Relaxed structures: amorphous Ge23Sb23Ga13Se41

A learned potential made each cell by melting and quenching, and DFT then relaxed it at 0 K.

A cell of the glass, with its volume free (13 Ga, 23 Ge, 23 Sb and 41 Se atoms), relaxed in r2SCAN+rVV10:
100
Lattice="14.1377 0 0 0 14.1377 0 0 0 14.1377" pbc="T T T"
Sb 6.397 10.672 0.379
Se 9.679 12.648 0.377
Ge 2.648 12.352 0.796
Ge 13.669 5.506 1.09
Sb 12.765 11.1 1.348
Se 8.201 7.61 1.433
Sb 11.101 4.905 1.561
Se 4.116 8.301 1.673
Se 0.746 3.601 1.842
Ge 4.944 12.435 1.756
Se 6.331 4.974 2.024
Ge 0.076 7.718 2.041
Sb 3.499 2.079 2.061
Sb 10.08 9.379 2.081
Sb 5.986 0.692 2.36
Ga 6.134 7.369 2.649
Sb 1.073 11.66 2.811
Sb 11.718 2.507 3.037
Ge 2.333 7.655 3.157
Se 9.165 2.265 3.381
Ge 4.544 4.097 3.437
Se 0.23 14.065 3.421
Sb 12.355 8.499 3.827
Ga 7.941 4.25 3.896
Ge 11.588 5.96 3.96
Ge 0.907 3.918 4.225
Ge 2.792 5.568 4.354
Sb 4.787 11.932 4.382
Se 11.215 12.601 4.437
Sb 2.153 1.505 4.655
Se 9.271 6.175 4.716
Se 6.005 7.579 5.025
Sb 7.598 11.649 4.959
Se 2.172 8.958 5.215
Sb 5.765 1.059 5.303
Sb 12.657 3.97 5.439
Ge 4.517 9.423 5.39
Ga 13.25 13.246 5.545
Sb 5.987 3.908 5.653
Sb 8.367 0.151 5.893
Ga 11.066 11.251 6.391
Ga 3.026 5.596 6.8
Se 13.506 10.991 6.769
Se 9.491 9.551 6.904
Se 13.749 0.855 7.094
Se 2.895 3.182 7.103
Ga 9.424 5.563 7.098
Se 2.716 12.6 7.249
Se 9.504 3.175 7.395
Ge 6.906 12.402 7.413
Se 5.143 9.585 7.717
Se 0.766 6.267 7.777
Sb 4.904 0.045 7.93
Se 11.53 6.403 7.903
Se 7.475 6.633 7.972
Se 10.819 12.942 8.24
Ga 1.091 13.864 8.633
Ge 10.481 8.329 8.733
Sb 0.933 3.837 8.844
Ga 3.445 10.851 8.785
Se 5.876 2.905 8.897
Se 4.189 6.306 8.899
Ga 12.748 11.591 9.017
Ge 8.602 12.606 9.187
Ge 8.202 3.086 9.361
Ga 2.156 7.493 9.396
Se 1.642 9.725 9.798
Se 2.56 1.19 9.877
Ge 8.587 7.312 9.957
Se 12.186 9.446 10.125
Ge 8.511 0.786 10.22
Ge 2.987 4.578 10.48
Se 0.03 12.744 10.465
Se 4.679 12.084 10.737
Se 7.27 9.163 10.813
Se 13.129 4.747 10.973
Ge 8.401 5.008 11.036
Se 10.739 0.837 11.06
Ga 5.128 3.466 11.104
Ge 8.738 11.034 11.13
Sb 13.696 2.204 11.696
Ga 3.346 13.968 11.685
Se 2.247 6.564 11.804
Ge 10.913 10.393 12.111
Se 6.338 5.204 12.183
Ge 7.319 0.567 12.374
Sb 4.567 9.917 12.411
Se 10.161 4.726 12.543
Se 5.054 1.413 12.596
Se 1.702 3.233 12.841
Ge 0.434 5.264 12.822
Ga 10.288 2.338 12.901
Ge 7.807 12.338 13.017
Sb 11.921 12.721 13.145
Se 2.341 10.486 13.509
Se 1.807 14.053 13.522
Sb 10.972 8.197 13.721
Sb 13.764 8.98 13.87
Se 12.447 2.015 13.969
Se 8.215 1.943 14.05

A cell of the glass, with its volume free (13 Ga, 23 Ge, 23 Sb and 41 Se atoms), relaxed in r2SCAN+rVV10:
100
Lattice="14.1594 0 0 0 14.1594 0 0 0 14.1594" pbc="T T T"
Se 5.827 1.646 0.173
Se 2.3 2.897 0.307
Ga 9.898 5.893 0.32
Se 11.143 10.103 0.277
Se 5.148 5.387 0.634
Sb 3.05 7.064 0.564
Se 8.163 7.656 0.582
Se 11.845 2.061 0.662
Se 7.786 11.611 0.686
Ge 10.043 0.439 1.216
Sb 3.705 11.488 1.532
Se 0.144 5.649 2.06
Se 0.984 0.051 2.151
Sb 11.596 12.673 2.248
Ge 5.135 1.671 2.489
Ge 3.03 2.899 2.625
Se 9.967 5.233 2.612
Ge 9.149 11.678 2.712
Ga 11.344 3.315 2.791
Se 5.25 9.768 2.849
Ge 5.217 13.381 2.776
Sb 7.04 3.378 3.119
Ga 8.599 1.239 3.212
Sb 1.408 11.964 3.435
Ge 13.614 3.791 3.508
Se 3.64 5.142 3.728
Sb 9.124 9.182 3.803
Sb 11.772 8.039 3.99
Sb 1.154 1.76 4.113
Ga 1.42 6.142 4.093
Se 1.66 8.492 4.084
Sb 7.534 13.174 4.262
Se 10.523 1.883 4.629
Sb 12.823 10.56 4.567
Ga 11.515 13.669 4.708
Sb 3.662 12.839 5.031
Ge 4.792 10.425 5.074
Sb 7.741 6.626 5.445
Se 13.962 5.087 5.513
Ge 3.161 8.798 5.893
Se 13.692 13.676 5.872
Sb 6.825 3.682 6.005
Ge 4.32 4.659 6.075
Ge 8.941 10.566 6.082
Se 9.692 12.873 6.213
Se 10.008 5.706 6.394
Se 6.004 1.09 6.504
Ga 11.24 7.821 6.597
Ge 6.538 10.375 6.78
Ge 13.857 10.036 6.988
Ge 4.284 6.94 7.123
Sb 2.382 3.224 7.201
Se 2.03 10.141 7.564
Ge 3.454 13.19 7.741
Se 13.447 7.704 7.831
Sb 6.737 7.876 7.82
Ge 4.109 1.346 7.858
Se 10.014 9.46 7.865
Ge 13.544 12.351 7.898
Ge 5.635 12.025 8.466
Ge 10.609 4.593 8.673
Se 11.581 13.203 8.843
Se 2.885 6.889 9.071
Sb 7.779 13.51 9.143
Ge 1.333 13.195 9.18
Se 8.478 3.539 9.278
Sb 2.43 4.471 9.844
Se 0.509 1.169 9.959
Se 10.165 6.69 10.185
Se 4.737 10.686 10.238
Se 4.182 1.188 10.265
Ge 13.662 8.092 10.33
Se 12.124 9.863 10.54
Ga 12.686 0.027 10.719
Sb 5.065 3.689 10.775
Sb 9.496 11.691 10.786
Ga 8.423 5.148 10.999
Se 6.397 6.429 11.102
Se 12.71 3.961 11.187
Ge 1.449 11.934 11.31
Se 10.553 1.081 11.357
Ge 12.216 6.286 11.413
Sb 1.811 9.195 11.498
Se 7.909 9.805 11.54
Sb 6.595 0.358 11.551
Sb 5.307 12.022 12.392
Se 13.615 12.782 12.556
Ga 11.051 3.004 12.663
Se 1.81 6.078 12.661
Ga 12.749 10.455 12.752
Se 2.947 13.129 12.771
Sb 9.018 13.507 13.109
Se 8.916 4.082 13.158
Ga 4.476 3.424 13.395
Ga 6.229 7.068 13.37
Se 4.549 8.797 13.514
Se 12.03 6.698 13.733
Se 0.555 9.405 13.732
Ga 8.951 9.737 13.653
Ge 0.308 4.512 13.889

A cell of the glass, with its volume free (13 Ga, 23 Ge, 23 Sb and 41 Se atoms), relaxed in r2SCAN+rVV10:
100
Lattice="13.9747 0 0 0 13.9747 0 0 0 13.9747" pbc="T T T"
Se 5.269 6.681 0.012
Se 6.637 11.024 0.051
Se 2.933 12.302 0.064
Ga 8.812 12.227 0.274
Se 6.166 0.845 0.368
Ge 4.072 1.958 0.486
Sb 8.893 3.62 0.576
Se 10.569 10.385 0.763
Sb 9.489 6.433 0.888
Ge 4.311 8.865 0.872
Sb 13.753 7.843 1.03
Sb 1.965 0.403 1.397
Ge 11.13 0.471 1.385
Sb 2.022 4.348 1.452
Ga 12.73 11.462 1.515
Se 8.994 13.657 2.121
Se 12.52 4.236 2.204
Sb 4.684 3.861 2.32
Ge 10.784 2.663 2.493
Ge 7.507 6.653 2.694
Se 7.201 8.983 2.817
Se 0.202 9.934 2.813
Se 12.776 13.444 2.795
Se 4.731 12.87 2.886
Ge 3.465 7.755 2.978
Sb 1.159 6.414 3.155
Ge 5.276 6.125 3.625
Se 11.112 7.683 3.625
Se 1.266 2.463 3.806
Sb 9.438 9.736 4.03
Sb 2.616 12.065 4.224
Sb 3.779 2.136 4.504
Se 6.971 1.579 4.732
Se 8.619 5.765 4.7
Ga 12.723 9.127 4.651
Sb 3.756 9.473 5.013
Ge 5.801 13.451 4.957
Ge 10.381 3.009 5.063
Se 7.422 11.714 5.13
Se 11.736 11.104 5.565
Se 10.495 0.552 5.74
Se 12.681 3.958 5.889
Sb 6.321 5.166 5.954
Ge 0.817 2.58 6.175
Se 13.805 7.65 6.328
Sb 6.176 7.985 6.415
Se 0.228 0.308 6.532
Sb 9.037 8.08 6.456
Ga 8.345 1.275 6.715
Sb 3.669 13.211 6.654
Sb 3.373 3.784 6.886
Ga 1.912 8.955 6.876
Se 1.152 11.211 7.281
Se 8.585 3.555 7.53
Ga 7.446 11.799 7.478
Ga 12.095 0.467 7.606
Ga 11.147 10.394 7.756
Se 5.011 11.152 7.908
Se 4.942 2.102 8.242
Ge 12.493 4.161 8.287
Ge 12.39 8.224 8.286
Se 8.802 10.034 8.434
Se 7.802 13.859 8.525
Se 10.94 6.029 8.69
Ga 4.977 8.498 8.751
Se 0.642 4.857 8.938
Se 2.664 7.888 8.897
Se 11.848 12.377 9.084
Ga 6.881 3.355 9.17
Se 11.766 2.151 9.32
Ge 0.163 11.392 9.478
Se 6.199 5.607 9.757
Se 1.765 1.088 9.897
Ge 3.817 11.357 10.173
Ga 4.092 1.37 10.512
Sb 13.757 8.782 10.523
Se 5.321 13.201 10.93
Se 7.66 2 10.994
Ge 0.723 3.275 10.956
Se 5.177 9.352 11.094
Se 11.153 8.81 11.232
Ge 1.565 12.772 11.19
Se 2.961 4.671 11.336
Ge 8.013 5.671 11.313
Ge 10.619 5.802 11.318
Sb 9.347 12.822 11.742
Ge 7.509 10.107 11.814
Ge 4.519 3.055 12.29
Sb 10.745 3.125 12.406
Ge 11.125 10.918 12.37
Ge 6.988 3.72 12.493
Sb 11.749 0.202 12.685
Se 13.731 5.717 12.88
Sb 13.611 11.698 12.957
Sb 7.519 7.554 13.076
Ge 2.164 5.959 13.291
Sb 2.057 8.603 13.333
Ga 5.188 12.895 13.364
Se 0.433 1.628 13.502
Ga 12.928 3.628 13.889

A cell of the glass, with its volume free (13 Ga, 23 Ge, 23 Sb and 41 Se atoms), relaxed in r2SCAN+rVV10:
100
Lattice="14.1314 0 0 0 14.1314 0 0 0 14.1314" pbc="T T T"
Se 11.168 2.295 0.282
Ge 2.54 0.7 0.435
Se 13.649 13.024 0.405
Se 6.671 7.32 0.455
Se 2.98 7.647 0.493
Sb 1.507 3.133 0.682
Se 7.457 3.279 0.891
Se 14.025 9.498 0.915
Ga 12.644 0.818 1.425
Ga 5.969 5.165 1.482
Ge 0.814 7.235 1.452
Ge 5.858 11.272 1.677
Se 8.113 12.696 1.68
Sb 2.085 12.669 1.933
Ge 3.523 4.43 2.039
Ga 6.034 1.651 2.088
Ge 9.799 3.147 2.063
Ge 13.235 11.326 2.535
Se 10.979 9.979 2.627
Ga 7.631 7.689 2.684
Se 0.093 2.174 2.817
Se 9.847 6.914 2.901
Se 4.519 12.751 3.147
Se 11.379 13.73 3.117
Ge 7.444 0.136 3.387
Ga 9.082 11.207 3.404
Ge 9.621 1.23 3.601
Sb 1.935 6.009 3.631
Se 7.018 9.868 3.558
Se 4.558 2.794 3.663
Sb 3.809 8.24 3.742
Se 6.13 6.125 3.828
Ge 1.04 0.148 3.916
Ge 9.172 4.793 3.863
Se 13.091 7.405 4.179
Se 1.948 10.114 4.185
Ge 11.303 8.902 4.886
Ge 3.081 1.175 4.978
Sb 11.547 4.481 5.271
Ge 0.336 8.944 5.468
Sb 12.617 14.061 5.513
Se 9.454 12.094 5.606
Sb 6.922 12.813 5.556
Sb 10.484 1.942 5.982
Se 1.86 2.968 5.958
Se 12.784 10.586 5.974
Se 4.414 8.166 6.285
Ga 6.38 6.707 6.519
Sb 9.393 5.573 6.847
Se 7.77 8.777 6.927
Sb 7.053 1.154 7.047
Sb 4.272 0.115 7.187
Ge 10.216 8.206 7.187
Se 1.948 5.813 7.442
Ga 0.878 7.975 7.637
Ge 13.649 4.798 7.691
Se 5.571 4.791 8.007
Se 12.827 7.115 8.234
Sb 2.676 2.282 8.333
Sb 11.139 0.077 8.467
Se 0.428 0.864 8.586
Sb 8.395 13.324 8.897
Sb 4.336 8.253 9.226
Sb 1.941 9.776 9.188
Ge 9.365 4.36 9.323
Ga 7.774 9.408 9.309
Se 5.925 11.065 9.31
Sb 3.496 5.494 9.591
Se 9.926 10.389 9.626
Ge 10.39 2.136 10.017
Ga 6.966 4.146 10.058
Ge 13.111 4.978 10.17
Se 6.202 1.752 10.369
Sb 12.467 12.658 10.496
Sb 10.741 6.251 10.612
Se 7.515 7.43 10.649
Ge 13.78 0.793 10.877
Se 2.56 12.893 10.99
Ge 0.905 8.518 11.261
Se 12.403 2.722 11.39
Sb 8.609 0.603 11.456
Se 12.922 9.482 11.482
Ge 5.543 10.729 11.608
Se 2.607 2.789 11.728
Sb 0.896 5.907 11.854
Se 4.718 8.415 11.899
Ga 9.555 10.847 11.92
Se 5.71 4.915 12.019
Ge 1.712 0.611 12.237
Ga 4.961 2.65 12.229
Se 10.738 12.947 12.434
Se 9.806 5.227 12.868
Ga 8.522 7.238 12.89
Ge 2.607 9.265 12.887
Se 7.396 11.342 12.864
Sb 3.618 11.795 13.092
Ga 12.339 8.386 13.509
Se 9.973 9.107 13.62
Sb 13.148 5.911 14.038
Se 4.959 0.931 14.089

A cell of the glass, with its volume free (13 Ga, 23 Ge, 23 Sb and 41 Se atoms), relaxed in r2SCAN+rVV10:
100
Lattice="13.9982 0 0 0 13.9982 0 0 0 13.9982" pbc="T T T"
Se 13.896 8.461 0.038
Se 1.011 4.707 0.108
Se 2.879 0.102 0.207
Ga 5.043 11.334 0.235
Sb 8.14 4.028 0.329
Ge 10.111 5.926 0.571
Se 13.728 1.488 0.736
Se 8.027 13.548 0.973
Ge 2.457 3.129 1.409
Ga 12.156 3.227 1.367
Se 11.442 12.697 1.472
Se 3.114 7.742 1.655
Ga 5.098 6.359 1.767
Se 9.937 2.542 2.131
Sb 8.492 8.515 2.074
Sb 6.139 0.798 2.203
Se 0.937 11.933 2.32
Ge 9.765 0.173 2.436
Ge 13.585 8.001 2.362
Ga 3.089 13.128 2.483
Ga 13.382 13.781 2.502
Ge 11.599 6.566 2.561
Se 4.647 11.375 2.598
Se 4.471 4.294 2.75
Sb 7.033 3.454 2.973
Ge 1.528 6.741 3.277
Ge 1.083 4.299 3.429
Se 6.251 7.721 3.409
Se 12.585 4.42 3.473
Sb 7.658 11.002 3.585
Se 3.262 0.94 4.072
Sb 12.876 9.717 4.266
Sb 10.206 7.832 4.538
Se 10.057 11.487 4.524
Se 12.973 0.739 4.582
Sb 6.8 13.627 4.734
Se 8.958 5.502 4.899
Sb 9.654 13.984 5.114
Sb 1.579 9.984 5.257
Ga 1.197 1.036 5.443
Ge 6.587 6.143 5.366
Se 2.415 7.505 5.378
Ga 6.983 10.078 5.985
Sb 1.404 3.626 6.052
Ge 4.011 4.664 6.189
Ge 4.719 0.587 6.34
Se 5.716 2.824 6.273
Se 4.822 11.02 6.501
Sb 13.162 7.041 6.917
Se 12.098 11.389 6.935
Se 6.897 7.908 7.103
Se 11.344 3.44 7.202
Se 1.698 13.482 7.204
Se 8.272 11.301 7.706
Ge 13.477 4.499 7.794
Ge 4.428 9.003 7.832
Sb 9.339 4.969 8.075
Sb 1.742 10.283 8.148
Ga 10.392 10.354 8.262
Sb 10.761 7.552 8.439
Sb 13.698 0.465 8.547
Ge 3.769 4.767 8.701
Se 9.42 0.74 8.79
Ge 0.721 7.967 8.899
Ge 13.336 11.768 8.97
Ge 6.244 11.948 9.256
Sb 6.137 2.047 9.663
Ge 11.183 2.241 9.725
Sb 6.255 4.978 9.722
Ge 1.972 6 9.818
Ge 3.494 2.649 9.951
Se 5.347 9.725 10.113
Se 11.231 11.255 10.4
Sb 0.031 4.165 10.485
Se 9.866 4.268 10.555
Ga 9.816 13.258 10.596
Sb 1.237 1.48 10.743
Se 13.588 8.83 10.803
Ge 3.06 10.713 10.82
Se 3.811 13.081 10.77
Sb 12.023 6.732 10.922
Se 8.395 8.075 11.131
Se 7.725 12.233 11.439
Se 3.165 7.061 11.737
Ge 4.95 5.31 12.051
Se 10.532 0.89 12.253
Se 13.701 12.297 12.384
Ga 8.23 10.078 12.453
Sb 6.323 1.688 12.585
Sb 3.791 3.075 12.711
Ge 10.178 7.653 12.68
Ge 4.922 13.402 12.875
Se 11.695 4.473 13.438
Se 2.974 10.301 13.353
Ga 12.29 13.881 13.44
Se 6.452 6.204 13.753
Ga 1.731 6.926 13.805
Se 10.304 9.799 13.767
Ga 1.474 12.108 13.893
Se 6.481 9.494 13.969

A cell of the glass, with its volume free (13 Ga, 23 Ge, 23 Sb and 41 Se atoms), relaxed in r2SCAN+rVV10:
100
Lattice="14.0679 0 0 0 14.0679 0 0 0 14.0679" pbc="T T T"
Sb 4.569 7.813 0.053
Se 0.966 10.603 0.298
Se 13.891 2.587 0.398
Ga 10.689 10.705 0.412
Sb 10.619 13.349 0.473
Ga 11.831 5.558 0.591
Se 3.645 1.887 0.789
Se 4.633 11.979 0.789
Se 7.052 4.362 1.442
Se 10.109 7.134 1.35
Se 8.398 10.333 1.411
Se 2.573 5.478 1.484
Se 6.797 0.317 1.634
Sb 12.983 13.879 1.966
Ga 0.628 4.024 2.126
Ge 1.739 0.748 2.237
Se 12.028 9.638 2.248
Ge 3.892 3.574 2.648
Ga 8.295 6.147 2.713
Ga 7.607 2.327 2.889
Se 12.778 5.182 2.862
Se 6.67 7.916 2.932
Sb 9.271 13.346 2.993
Sb 10.237 2.021 3.153
Ge 13.006 11.539 3.226
Se 2.605 9.349 3.447
Sb 0.331 7.467 3.553
Se 1.781 2.73 3.834
Se 2.888 13.177 3.813
Ge 1.307 11.241 4.299
Se 9.778 5.491 4.437
Sb 5.893 1.889 4.942
Se 11.347 12.46 4.866
Sb 5.534 7.052 5.069
Se 1.726 6.092 5.367
Se 13.028 8.426 5.543
Se 7.616 12.255 5.601
Ge 3.245 8.561 5.753
Se 4.48 11.015 5.768
Se 0.024 0.762 5.969
Sb 10.22 1.731 5.957
Se 9.379 8.861 6.021
Ga 2.234 13.833 6.127
Ge 7.818 0.594 6.255
Ge 9.07 4.176 6.326
Ga 9.758 11.3 6.353
Sb 6.436 4.179 6.585
Se 12.501 4.724 6.642
Ge 7.074 8.452 6.796
Ga 13.994 6.695 6.934
Sb 2.012 11.184 6.911
Sb 6.197 10.986 7.698
Ge 3.645 0.958 7.837
Ge 10.46 5.773 7.806
Ge 10.917 8.417 8.035
Sb 13.069 11.272 8.059
Ge 13.775 13.872 8.102
Ga 12.704 3.501 8.707
Se 7.402 7.036 8.714
Se 3.76 5.476 8.763
Sb 10.386 12.04 8.826
Ge 5.36 13.44 8.767
Sb 7.761 0.487 8.897
Se 11.887 1.217 8.957
Sb 7.118 3.244 9.235
Se 0.029 7.411 9.239
Ge 1.786 0.273 9.385
Se 4.113 9.176 9.426
Sb 4.303 3.089 9.819
Se 0.718 3.923 9.874
Ge 5.238 6.998 9.863
Sb 9.314 9.68 9.984
Se 11.043 4.721 10.068
Se 2.137 12.293 10.618
Sb 0.014 10.681 10.69
Ga 13.184 5.81 10.788
Ge 0.947 1.8 11.099
Ge 5.376 12.636 11.08
Ge 4.201 10.499 11.531
Sb 12.424 1.355 11.556
Se 8.311 5.837 12.035
Sb 12.39 12.581 12.032
Se 4.6 0.552 12.121
Se 8.197 2.125 12.25
Ge 5.88 6.232 12.227
Sb 11.094 9.142 12.225
Se 7.611 12.59 12.192
Se 2.733 7.207 12.296
Se 4.909 4.063 12.456
Se 6.194 9.302 12.495
Ge 2.613 4.955 13.094
Se 13.493 6.396 13.101
Ga 6.744 0.588 13.325
Ga 1.856 2.556 13.252
Ge 8.554 4.026 13.59
Ge 8.835 8.212 13.567
Sb 0.592 13.122 13.812
Ge 3.279 10.263 13.908
Se 10.791 3.536 13.987
Ga 6.736 11.161 14.017
